Relaxed point defects in BiTlTe2 (R-3m)

Each is one defect in a periodic cell, named by the atoms that it adds and removes. Nearby atoms may have rearranged, and its site needn't be the most stable one. Unless it was free, the lattice is the bulk crystal's, which may come from another functional.

Zr in place of one Bi atom (Bi11Te24Tl12Zr, atomic moments summing to 0.7 μB), relaxed in r2SCAN+rVV10:
48
Lattice="-9.0446 2.611 -7.8352 -2.2612 -9.1384 -7.8352 -11.3058 1.3055 7.8352" pbc="T T T"
Tl -11.302 -3.914 -11.774
Te -6.796 -6.559 -9.564
Te -11.325 -6.544 -9.582
Te -13.565 -2.595 -9.586
Te -9.072 -2.616 -9.568
Bi -18.087 -5.208 -7.867
Bi -13.57 -5.224 -7.835
Bi -9.04 -5.222 -7.824
Bi -4.522 -5.23 -7.835
Bi -15.829 -1.309 -7.836
Bi -11.328 -1.297 -7.809
Bi -6.787 -1.303 -7.837
Te -4.386 -7.894 -6.153
Te -20.442 -3.984 -6.197
Te -9.033 0.146 -6.151
Te -9.022 -7.816 -6.063
Te -15.845 -3.911 -6.093
Te -11.275 -3.904 -6.061
Te -6.747 -3.896 -6.072
Te -13.567 -0.004 -6.042
Tl -11.297 1.315 -3.951
Tl -15.837 -6.528 -3.905
Tl -11.318 -6.544 -3.885
Tl -6.737 -6.544 -3.917
Tl -18.151 -2.654 -3.936
Tl -13.581 -2.667 -3.924
Tl -9.032 -2.561 -3.913
Tl -4.462 -2.575 -3.901
Tl -15.882 1.316 -3.919
Tl -6.775 1.296 -3.931
Te -9.045 -5.224 -1.796
Te -15.866 -1.331 -1.766
Te -11.336 -1.328 -1.775
Te -13.591 2.588 -1.777
Te -13.58 -5.372 -1.686
Te -6.766 -1.319 -1.745
Te -18.225 2.668 -1.684
Te -2.17 -1.248 -1.638
Bi -11.288 -3.935 -0.027
Bi -13.574 -0.007 -0.015
Bi -9.042 -0.005 -0.004
Bi -4.525 -0.021 0.031
Zr -0.001 -0.002 -0.002
Te -13.54 -2.611 1.729
Te -9.049 -2.633 1.747
Te -15.813 1.329 1.727
Te -11.285 1.315 1.741
Tl -11.31 -1.313 3.937

Zr in place of one Bi atom (Bi22Te46Tl23Zr, charge +1), relaxed in r2SCAN+rVV10:
92
Lattice="-13.567 2.611 -7.8352 0 -2.611 -15.6705 -11.3058 -11.7493 0" pbc="T T T"
Te -22.759 -10.536 -21.822
Te -13.591 -2.426 -21.809
Tl -20.402 -9.164 -19.613
Tl -15.846 -9.144 -19.585
Tl -18.107 -5.234 -19.579
Tl -13.556 -5.18 -19.609
Tl -11.308 -1.306 -19.585
Tl -6.786 -1.306 -19.587
Te -20.348 -11.752 -17.455
Te -15.825 -11.751 -17.452
Te -18.103 -7.842 -17.466
Te -9.044 -7.849 -17.459
Te -15.824 -3.913 -17.469
Te -11.291 -3.915 -17.46
Te -13.561 0.009 -17.459
Te -13.573 -7.853 -17.442
Te -6.752 -3.909 -17.437
Bi -22.618 -10.446 -15.669
Bi -18.101 -10.448 -15.675
Bi -13.578 -10.436 -15.665
Bi -9.043 -10.445 -15.68
Bi -20.354 -6.529 -15.667
Bi -15.851 -6.525 -15.684
Bi -11.32 -6.528 -15.665
Bi -6.792 -6.528 -15.66
Bi -13.57 -2.611 -15.679
Bi -9.058 -2.617 -15.665
Bi -4.534 -2.612 -15.664
Zr 0 -2.611 -15.669
Te -13.408 -13.137 -13.983
Te -15.823 -9.158 -13.894
Te -6.819 -9.164 -13.902
Te -20.36 -9.149 -13.88
Te -11.315 -9.147 -13.89
Te -18.1 -5.231 -13.891
Te -13.588 -5.232 -13.901
Te -9.064 -5.235 -13.884
Te -4.548 -5.233 -13.874
Te -15.832 -1.312 -13.892
Te -11.316 -1.318 -13.886
Te -6.778 -1.325 -13.897
Tl -15.794 -11.772 -11.777
Tl -18.08 -7.832 -11.761
Tl -15.828 -3.918 -11.761
Tl -11.324 -3.927 -11.756
Tl -2.265 -3.905 -11.757
Tl -13.575 -0.008 -11.759
Tl -11.299 -11.741 -11.743
Tl -22.611 -7.844 -11.745
Tl -13.552 -7.822 -11.746
Tl -9.047 -7.832 -11.742
Tl -6.795 -3.916 -11.742
Tl -9.079 0.023 -11.727
Te -18.097 -10.424 -9.606
Te -13.558 -10.432 -9.617
Te -9.042 -10.437 -9.611
Te -20.328 -6.516 -9.628
Te -15.812 -6.515 -9.618
Te -11.287 -6.518 -9.602
Te -6.774 -6.518 -9.612
Te -18.057 -2.586 -9.601
Te -13.561 -2.603 -9.612
Te -9.053 -2.592 -9.609
Te -4.516 -2.6 -9.623
Te -11.465 1.388 -9.52
Bi -20.34 -9.138 -7.839
Bi -15.817 -9.133 -7.837
Bi -11.304 -9.139 -7.824
Bi -18.085 -5.223 -7.843
Bi -13.556 -5.221 -7.837
Bi -9.024 -5.224 -7.819
Bi -4.521 -5.219 -7.836
Bi -15.833 -1.304 -7.823
Bi -11.299 -1.314 -7.838
Bi -6.775 -1.301 -7.828
Bi -2.257 -1.304 -7.834
Te -18.122 -7.841 -6.065
Te -11.303 -3.896 -6.06
Te -9.052 0 -6.05
Te -11.314 -11.759 -6.044
Te -13.583 -7.835 -6.042
Te -9.052 -7.835 -6.033
Te -15.832 -3.901 -6.044
Te -6.772 -3.907 -6.035
Te -4.528 0.002 -6.047
Tl -13.569 -10.446 -3.917
Tl -11.321 -6.569 -3.893
Tl -6.769 -6.516 -3.924
Tl -9.029 -2.607 -3.917
Tl -4.472 -2.585 -3.889
Te -11.285 -9.323 -1.694
Te -2.114 -1.213 -1.68

Zr in place of one Bi atom (Bi22Te46Tl23Zr, charge +2, atomic moments summing to 0.7 μB), relaxed in r2SCAN+rVV10:
92
Lattice="-13.567 2.611 -7.8352 0 -2.611 -15.6705 -11.3058 -11.7493 0" pbc="T T T"
Te -22.757 -10.536 -21.831
Te -13.589 -2.427 -21.817
Tl -20.4 -9.162 -19.616
Tl -15.845 -9.144 -19.585
Tl -18.103 -5.232 -19.579
Tl -13.555 -5.173 -19.617
Tl -11.306 -1.302 -19.591
Te -20.347 -11.751 -17.456
Te -15.829 -11.748 -17.452
Te -18.103 -7.842 -17.469
Te -9.046 -7.845 -17.458
Te -15.821 -3.908 -17.469
Te -11.291 -3.912 -17.459
Te -13.559 0.01 -17.459
Te -13.572 -7.846 -17.446
Te -6.757 -3.906 -17.437
Bi -22.619 -10.445 -15.67
Bi -18.104 -10.446 -15.675
Bi -13.585 -10.424 -15.668
Bi -9.041 -10.439 -15.682
Bi -20.354 -6.529 -15.669
Bi -15.855 -6.52 -15.686
Bi -11.322 -6.525 -15.664
Bi -6.793 -6.525 -15.66
Bi -13.573 -2.61 -15.676
Bi -9.062 -2.614 -15.665
Bi -4.545 -2.609 -15.665
Te -13.408 -13.133 -13.993
Te -15.826 -9.153 -13.896
Te -6.817 -9.16 -13.905
Te -20.361 -9.146 -13.882
Te -11.315 -9.146 -13.893
Te -18.102 -5.23 -13.892
Te -13.592 -5.232 -13.901
Te -9.066 -5.232 -13.884
Te -4.547 -5.229 -13.875
Te -15.832 -1.31 -13.891
Te -11.318 -1.315 -13.886
Te -6.782 -1.32 -13.894
Tl -15.79 -11.775 -11.784
Tl -18.082 -7.83 -11.76
Tl -15.828 -3.917 -11.76
Tl -11.326 -3.925 -11.757
Tl -2.258 -3.899 -11.765
Tl -13.577 -0.005 -11.755
Tl -11.298 -11.743 -11.75
Tl -22.617 -7.849 -11.741
Tl -13.55 -7.823 -11.748
Tl -9.047 -7.831 -11.746
Tl -6.794 -3.917 -11.745
Tl -9.084 0.026 -11.722
Te -18.092 -10.428 -9.611
Te -13.557 -10.433 -9.619
Te -9.043 -10.438 -9.615
Te -20.328 -6.518 -9.63
Te -15.81 -6.515 -9.621
Te -11.283 -6.516 -9.604
Te -6.773 -6.517 -9.613
Te -18.058 -2.587 -9.601
Te -13.561 -2.602 -9.611
Te -9.05 -2.595 -9.61
Te -4.513 -2.602 -9.624
Te -11.466 1.384 -9.513
Bi -20.33 -9.139 -7.841
Bi -15.814 -9.133 -7.84
Bi -11.302 -9.137 -7.829
Bi -18.083 -5.222 -7.845
Bi -13.553 -5.223 -7.84
Bi -9.02 -5.227 -7.819
Bi -4.521 -5.219 -7.836
Bi -15.835 -1.309 -7.823
Bi -11.291 -1.325 -7.837
Bi -6.772 -1.302 -7.831
Bi -2.257 -1.303 -7.835
Te -18.119 -7.841 -6.068
Te -11.304 -3.902 -6.059
Te -9.048 0 -6.054
Te -11.316 -11.758 -6.046
Te -13.584 -7.836 -6.046
Te -9.053 -7.84 -6.036
Te -15.83 -3.903 -6.047
Te -6.772 -3.905 -6.037
Te -4.529 0.004 -6.049
Tl -13.569 -10.447 -3.914
Tl -11.321 -6.575 -3.889
Tl -6.773 -6.515 -3.927
Tl -9.03 -2.604 -3.92
Tl -4.475 -2.585 -3.889
Tl -6.786 1.306 -3.918
Te -11.286 -9.321 -1.689
Te -2.118 -1.213 -1.674
Zr -0.001 0.001 0

Zr in place of one Bi atom (Bi11Te24Tl12Zr, charge +2, atomic moments summing to 0.7 μB), relaxed in HSE06:
48
Lattice="-9.0446 2.611 -7.8352 -2.2612 -9.1384 -7.8352 -11.3058 1.3055 7.8352" pbc="T T T"
Tl -11.3 -3.916 -11.752
Te -11.321 -6.541 -9.556
Te -6.786 -6.563 -9.543
Te -13.545 -2.599 -9.54
Te -9.067 -2.6 -9.543
Bi -18.076 -5.226 -7.868
Bi -9.042 -5.223 -7.856
Bi -13.566 -5.232 -7.837
Bi -4.544 -5.19 -7.832
Bi -15.829 -1.31 -7.835
Bi -11.321 -1.319 -7.805
Bi -6.764 -1.344 -7.839
Zr -9.045 2.607 -7.836
Te -4.357 -7.899 -6.19
Te -20.479 -3.995 -6.233
Te -9.02 0.168 -6.194
Te -9.026 -7.815 -6.103
Te -15.85 -3.935 -6.137
Te -11.286 -3.917 -6.103
Te -6.754 -3.897 -6.104
Te -13.578 -0.013 -6.071
Tl -11.298 1.31 -3.953
Tl -15.834 -6.535 -3.917
Tl -11.318 -6.538 -3.884
Tl -6.739 -6.548 -3.909
Tl -13.571 -2.667 -3.92
Tl -18.144 -2.647 -3.947
Tl -9.043 -2.561 -3.917
Tl -4.47 -2.581 -3.888
Tl -15.877 1.321 -3.927
Tl -6.778 1.303 -3.919
Te -9.034 -5.214 -1.768
Te -15.859 -1.331 -1.735
Te -11.326 -1.312 -1.736
Te -6.763 -1.297 -1.701
Te -13.585 2.587 -1.736
Te -13.593 -5.397 -1.642
Te -2.132 -1.234 -1.605
Te -18.255 2.67 -1.648
Bi -11.295 -3.909 -0.031
Bi -13.572 -0.006 0.017
Bi -9.046 0.003 -0.002
Bi -4.538 -0.004 0.03
Te -13.545 -2.627 1.706
Te -9.067 -2.629 1.702
Te -15.823 1.334 1.704
Te -11.29 1.311 1.717
Tl -11.312 -1.311 3.916

Zr in place of one Bi atom (Bi11Te24Tl12Zr, charge +1), loosely relaxed in HSE06:
48
Lattice="-9.0446 2.611 -7.8352 -2.2612 -9.1384 -7.8352 -11.3058 1.3055 7.8352" pbc="T T T"
Tl -11.305 -3.902 -11.749
Te -11.325 -6.546 -9.557
Te -6.791 -6.553 -9.539
Te -13.549 -2.593 -9.545
Te -9.063 -2.612 -9.541
Bi -18.091 -5.222 -7.862
Bi -13.565 -5.235 -7.838
Bi -9.038 -5.222 -7.843
Bi -4.533 -5.209 -7.833
Bi -15.83 -1.311 -7.836
Bi -11.318 -1.308 -7.811
Bi -6.777 -1.325 -7.838
Te -4.358 -7.895 -6.175
Te -20.472 -3.993 -6.21
Te -9.016 0.169 -6.18
Te -9.008 -7.825 -6.101
Te -15.853 -3.93 -6.138
Te -11.283 -3.899 -6.102
Te -6.749 -3.897 -6.107
Te -13.572 -0.009 -6.08
Tl -15.846 -6.526 -3.927
Tl -11.308 -6.534 -3.894
Tl -6.749 -6.541 -3.905
Tl -18.145 -2.65 -3.934
Tl -13.577 -2.653 -3.932
Tl -9.038 -2.573 -3.905
Tl -4.469 -2.577 -3.902
Tl -15.871 1.315 -3.93
Tl -11.309 1.305 -3.943
Tl -6.767 1.292 -3.91
Te -9.042 -5.218 -1.758
Te -13.596 -5.396 -1.659
Te -15.864 -1.33 -1.731
Te -11.329 -1.332 -1.735
Te -6.757 -1.3 -1.7
Te -13.601 2.596 -1.739
Te -18.253 2.667 -1.66
Te -2.138 -1.237 -1.625
Bi -11.301 -3.923 -0.024
Bi -13.576 -0.008 0.006
Bi -9.046 0.006 -0.001
Bi -4.52 -0.007 0.025
Zr 0 -0.001 0
Te -13.549 -2.616 1.703
Te -9.062 -2.635 1.705
Te -15.819 1.326 1.7
Te -11.283 1.316 1.715
Tl -11.308 -1.325 3.912

Zr in place of one Bi atom (Bi11Te24Tl12Zr, atomic moments summing to 0.6 μB), relaxed in HSE06:
48
Lattice="-9.0446 2.611 -7.8352 -2.2612 -9.1384 -7.8352 -11.3058 1.3055 7.8352" pbc="T T T"
Tl -11.301 -3.92 -11.781
Te -11.322 -6.541 -9.55
Te -13.56 -2.6 -9.56
Te -6.802 -6.56 -9.542
Te -9.079 -2.614 -9.543
Bi -18.094 -5.212 -7.864
Bi -13.57 -5.227 -7.835
Bi -9.04 -5.22 -7.821
Bi -4.521 -5.231 -7.835
Bi -15.83 -1.31 -7.836
Bi -11.319 -1.292 -7.812
Bi -6.789 -1.302 -7.837
Zr -9.045 2.607 -7.836
Te -4.381 -7.899 -6.185
Te -20.446 -3.986 -6.224
Te -9.033 0.154 -6.185
Te -9.035 -7.817 -6.09
Te -15.839 -3.919 -6.115
Te -11.283 -3.912 -6.09
Te -6.746 -3.897 -6.102
Te -13.564 -0.006 -6.077
Tl -11.29 1.317 -3.953
Tl -15.833 -6.531 -3.897
Tl -11.325 -6.545 -3.884
Tl -6.738 -6.547 -3.924
Tl -18.153 -2.653 -3.938
Tl -13.576 -2.667 -3.915
Tl -9.037 -2.561 -3.922
Tl -4.459 -2.576 -3.899
Tl -15.879 1.318 -3.912
Tl -6.78 1.301 -3.938
Te -9.049 -5.223 -1.762
Te -13.579 2.588 -1.751
Te -13.58 -5.382 -1.651
Te -15.866 -1.328 -1.735
Te -11.329 -1.319 -1.749
Te -6.77 -1.312 -1.722
Te -18.23 2.672 -1.653
Te -2.165 -1.244 -1.614
Bi -11.295 -3.937 -0.024
Bi -13.573 -0.009 -0.017
Bi -9.045 -0.003 -0.004
Bi -4.517 -0.016 0.026
Te -13.534 -2.615 1.705
Te -9.052 -2.627 1.723
Te -15.809 1.332 1.703
Te -11.291 1.312 1.713
Tl -11.312 -1.308 3.945

Zr in place of one Bi atom (Bi11Te24Tl12Zr, charge -1), relaxed in HSE06:
48
Lattice="-9.0446 2.611 -7.8352 -2.2612 -9.1384 -7.8352 -11.3058 1.3055 7.8352" pbc="T T T"
Tl -11.308 -3.921 -11.79
Te -11.348 -6.557 -9.57
Te -13.564 -2.599 -9.563
Te -6.819 -6.58 -9.54
Te -9.096 -2.638 -9.544
Bi -4.52 -5.259 -7.85
Bi -18.076 -5.222 -7.893
Bi -13.562 -5.24 -7.845
Bi -9.048 -5.225 -7.816
Bi -11.324 -1.314 -7.825
Bi -6.806 -1.286 -7.838
Zr -9.056 2.601 -7.833
Te -4.367 -7.942 -6.17
Te -20.469 -4.006 -6.217
Te -9.068 0.187 -6.166
Te -9.055 -7.818 -6.073
Te -15.861 -3.937 -6.134
Te -11.287 -3.903 -6.079
Te -6.74 -3.899 -6.121
Te -13.564 -0.007 -6.088
Tl -4.467 -2.572 -3.959
Tl -11.298 1.316 -3.969
Tl -11.34 -6.555 -3.892
Tl -15.849 -6.528 -3.913
Tl -6.759 -6.508 -3.917
Tl -18.147 -2.658 -3.904
Tl -13.624 -2.652 -3.945
Tl -9.009 -2.59 -3.915
Tl -15.874 1.272 -3.941
Tl -6.779 1.288 -3.947
Te -9.079 -5.241 -1.765
Te -11.349 -1.341 -1.773
Te -13.587 2.576 -1.778
Te -13.569 -5.436 -1.678
Te -15.897 -1.342 -1.727
Te -6.772 -1.309 -1.719
Te -18.274 2.702 -1.675
Te -2.173 -1.236 -1.627
Bi -11.306 -3.927 -0.035
Bi -6.797 -3.928 -0.01
Bi -13.575 -0.011 -0.038
Bi -9.065 0.002 -0.014
Bi -4.559 -0.018 0.04
Te -13.538 -2.608 1.692
Te -9.072 -2.641 1.71
Te -15.818 1.338 1.69
Te -11.28 1.317 1.714
Tl -11.329 -1.316 3.929
